Relaxed point defects in La5N4F (Immm)

Each is one defect in a periodic cell, named by the atoms that it adds and removes. Nearby atoms may have rearranged, and its site needn't be the most stable one. Unless it was free, the lattice is the bulk crystal's, which may come from another functional.

One N vacancy (F6La30N23), relaxed in r2SCAN:
59
Lattice="11.1467 0 0 3.7156 10.5678 0 -5.5734 2.6419 9.3838" pbc="T T T"
F 7.433 2.642 0.007
La 11.141 5.288 -0.001
F 11.144 7.926 0.008
La 11.146 10.566 0.017
N 1.856 5.249 1.797
N 5.576 5.318 1.797
N 9.289 5.282 1.808
N 9.274 10.583 1.797
N 13.019 10.557 1.796
La 5.569 2.64 2.044
La 9.295 2.637 2.044
La 1.862 7.928 2.046
La 9.283 7.929 2.046
La 1.858 2.77 2.098
La 5.574 7.797 2.094
N 7.431 2.643 3.647
N 11.146 7.926 3.65
N 0.001 2.641 3.661
N 3.716 2.642 3.663
N 3.712 7.926 3.658
N 7.434 7.927 3.658
La 11.146 10.568 3.741
La -0.015 5.298 3.763
La 3.716 5.284 3.781
La 7.446 5.27 3.764
La 3.656 10.565 3.813
La 7.493 10.571 3.814
La -1.865 2.644 5.628
La 5.584 2.647 5.629
La 1.85 7.923 5.644
La 9.293 7.923 5.646
La 1.855 2.64 5.666
N -1.856 5.287 5.72
N 1.858 5.287 5.725
N 5.571 5.285 5.727
La 5.579 7.924 5.662
N 1.891 10.565 5.678
N 5.574 10.565 5.713
N 9.255 10.566 5.678
La -0.001 5.296 7.338
La 3.716 5.295 7.342
La 0.001 10.572 7.329
La 3.718 10.557 7.347
La 7.428 10.557 7.348
La 7.432 5.278 7.351
N -3.715 2.64 7.562
N -0.015 2.64 7.594
N 3.731 2.646 7.598
N 0.004 7.929 7.566
N 3.717 7.924 7.573
N 7.425 7.925 7.573
La -1.785 2.638 9.276
La 5.5 2.633 9.278
F -1.838 5.303 9.375
F 5.552 5.307 9.378
La -1.857 7.93 9.368
La 1.863 7.928 9.376
F -1.866 10.549 9.37
F 1.868 10.545 9.371
